Relaxed surfaces of NaLiSnTe2 (Pnma)

Miller indices refer to the conventional cell with roughly a = 16.8 Å, b = 4.5 Å, c = 7.6 Å. A slab's termination, or an adsorbate's site, needn't be the most stable one. Unless it was free, the lattice is the bulk crystal's, which may come from another functional.

A (101) slab (8 Li, 8 Na, 8 Sn and 16 Te atoms), relaxed in r2SCAN+rVV10:
40
Lattice="4.4823 0 0 0 18.7072 0 0 0 29.3823" pbc="T T F"
Sn 1.121 6.696 7.519
Te 3.362 8.473 8.402
Sn 3.362 12.263 9.089
Te 3.362 15.193 9.362
Na 1.121 17.479 9.562
Te 1.121 4.848 9.772
Li 3.362 6.331 10.165
Li 1.121 14.501 10.734
Na 1.121 8.699 10.773
Te 1.121 11.756 11.038
Te 3.362 0.288 11.31
Na 3.362 3.343 11.531
Li 3.362 16.334 11.9
Li 1.121 5.906 12.332
Te 3.362 7.452 12.785
Na 3.362 13.265 12.967
Te 1.121 15.625 13.319
Sn 1.121 18.629 13.364
Te 1.121 3.715 13.951
Sn 1.121 9.703 14.355
Sn 3.362 5.509 15.027
Te 3.362 11.498 15.431
Sn 3.362 15.291 16.018
Te 3.362 18.295 16.064
Na 1.121 1.948 16.415
Te 1.121 7.76 16.598
Li 3.362 9.307 17.05
Li 1.121 17.586 17.483
Na 1.121 11.87 17.851
Te 1.121 14.925 18.072
Te 3.362 3.457 18.345
Li 3.362 0.712 18.648
Na 3.362 6.513 18.609
Li 1.121 8.882 19.218
Te 3.362 10.365 19.61
Na 3.362 16.441 19.82
Te 1.121 0.019 20.02
Sn 1.121 2.95 20.294
Te 1.121 6.74 20.98
Sn 3.362 8.517 21.863

A (001) slab (8 Li, 8 Na, 8 Sn and 16 Te atoms), relaxed in r2SCAN+rVV10:
40
Lattice="4.4823 0 0 0 17.1185 0 0 0 32.6865" pbc="T T F"
Sn 1.121 2.021 7.48
Te 1.121 16.561 8.859
Te 3.362 3.307 8.987
Li 3.362 0.67 9.8
Na 3.362 14.575 9.975
Na 1.121 2.615 11.286
Sn 3.362 6.509 11.257
Li 1.121 16.545 11.635
Te 1.121 13.877 12.18
Te 3.362 0.65 12.645
Te 3.362 9.079 12.633
Te 1.121 5.252 12.839
Li 1.121 7.917 13.621
Na 1.121 11.192 13.626
Sn 3.362 15.061 13.905
Sn 1.121 2.054 14.986
Na 3.362 5.888 15.196
Li 3.362 9.138 15.406
Te 3.362 11.801 15.987
Te 1.121 16.465 16.247
Te 1.121 7.906 16.439
Te 3.362 3.242 16.7
Li 3.362 0.579 17.28
Na 3.362 14.447 17.49
Sn 1.121 10.613 17.701
Sn 3.362 6.502 18.781
Na 1.121 2.633 19.061
Li 1.121 16.476 19.065
Te 1.121 13.811 19.848
Te 3.362 9.21 20.041
Te 3.362 0.519 20.053
Te 1.121 5.318 20.506
Li 1.121 7.986 21.051
Na 1.121 11.174 21.4
Sn 3.362 15.069 21.429
Na 3.362 6.016 22.712
Li 3.362 9.23 22.887
Te 3.362 11.866 23.699
Te 1.121 8.001 23.827
Sn 1.121 10.58 25.207

A (100) slab (4 Li, 4 Na, 4 Sn and 8 Te atoms), relaxed in r2SCAN+rVV10:
20
Lattice="4.4823 0 0 0 7.5444 0 0 0 29.9154" pbc="T T F"
Te 3.362 5.285 7.364
Na 1.121 3.017 8.062
Sn 1.121 6.907 8.542
Li 3.362 4.707 10.026
Te 3.362 1.9 10.112
Te 1.121 5.743 11.247
Li 1.121 2.906 11.309
Sn 3.362 0.538 12.748
Na 3.362 4.485 13.325
Te 1.121 2.235 13.951
Te 3.362 6.007 15.964
Na 1.121 0.712 16.59
Sn 1.121 4.31 17.167
Li 3.362 6.678 18.607
Te 3.362 1.971 18.669
Te 1.121 5.672 19.803
Li 1.121 0.935 19.889
Sn 3.362 3.134 21.374
Na 3.362 6.789 21.853
Te 1.121 1.513 22.551

A (102) slab (12 Li, 12 Na, 12 Sn and 24 Te atoms), relaxed in r2SCAN+rVV10 with the first 38 atoms held:
60
Lattice="4.4823 0 0 0 35.0584 0 0 0 30.426" pbc="T T F"
Na 1.121 31.588 11.661
Li 1.121 19.548 12.073
Te 1.121 25.604 12.059
Li 1.121 28.328 12.143
Te 3.362 6.1 12.495
Te 3.362 20.958 12.795
Te 1.121 2.253 12.994
Te 1.121 17.112 13.294
Li 3.362 29.942 13.646
Li 3.362 3.663 13.716
Te 3.362 32.665 13.729
Sn 3.362 9.697 13.824
Na 3.362 26.682 14.128
Na 3.362 0.503 14.648
Te 3.362 12.587 14.58
Sn 3.362 18.653 14.695
Na 1.121 5.991 14.825
Sn 1.121 22.899 14.778
Te 1.121 28.965 14.893
Na 1.121 14.87 15.344
Sn 1.121 31.856 15.648
Te 1.121 8.887 15.743
Li 1.121 2.831 15.757
Li 1.121 11.611 15.827
Te 3.362 24.44 16.178
Te 3.362 4.241 16.478
Te 1.121 20.594 16.678
Te 1.121 0.394 16.978
Li 3.362 13.224 17.329
Te 3.362 15.948 17.413
Li 3.362 22.004 17.399
Sn 3.362 28.038 17.508
Na 3.362 9.965 17.812
Na 3.362 18.844 18.332
Te 3.362 30.928 18.264
Sn 3.362 1.936 18.379
Na 1.121 24.332 18.509
Te 1.121 12.248 18.577
Sn 1.121 21.209 7.532
Te 3.362 22.79 8.735
Te 1.121 18.937 9.375
Li 3.362 20.353 10.033
Sn 3.362 26.471 10.216
Te 3.362 29.311 10.937
Na 3.362 17.267 10.977
Na 1.121 22.65 11.129
Sn 1.121 4.551 11.244
Na 1.121 33.199 19.081
Sn 1.121 15.092 19.265
Te 1.121 27.235 19.423
Li 1.121 21.182 19.45
Li 1.121 29.958 19.49
Te 3.362 22.58 20.102
Te 1.121 18.713 20.705
Li 3.362 31.539 21.027
Te 3.362 34.287 21.23
Na 3.362 28.347 21.462
Sn 3.362 20.298 21.909
Te 1.121 30.516 22.206
Sn 1.121 33.339 22.972

A (201) slab (8 Li, 8 Na, 8 Sn and 16 Te atoms), relaxed in r2SCAN+rVV10 with the first 21 atoms held:
40
Lattice="4.4823 0 0 0 22.8191 0 0 0 29.3985" pbc="T T F"
Na 1.121 7.599 11.794
Te 3.362 5.231 12.231
Li 1.121 15.096 12.326
Te 3.362 16.679 12.275
Na 3.362 12.522 12.483
Sn 3.362 2.336 12.97
Te 3.362 9.544 13.082
Sn 1.121 19.337 13.07
Te 3.362 21.364 13.549
Li 1.121 4.981 13.795
Li 3.362 7.12 14.328
Te 1.121 13.556 14.574
Te 1.121 2.557 15.041
Sn 3.362 15.583 15.054
Sn 1.121 9.764 15.153
Na 1.121 22.398 15.64
Te 1.121 18.241 15.849
Li 3.362 19.824 15.797
Te 1.121 6.87 15.892
Na 3.362 4.502 16.329
Na 1.121 12.587 17.454
Sn 1.121 14.477 7.578
Te 3.362 16.44 7.904
Li 3.362 14.818 10.15
Na 1.121 17.361 10.058
Te 1.121 13.285 10.234
Te 3.362 10.213 17.828
Te 3.362 21.638 17.906
Li 1.121 20.116 17.996
Na 3.362 17.636 18.131
Sn 3.362 7.392 18.724
Te 3.362 14.617 18.784
Li 1.121 9.953 19.407
Li 3.362 12.1 19.937
Te 1.121 18.572 20.302
Sn 3.362 20.544 20.601
Te 1.121 7.572 20.73
Sn 1.121 14.732 20.797
Te 1.121 11.857 21.44
Na 3.362 9.579 21.9
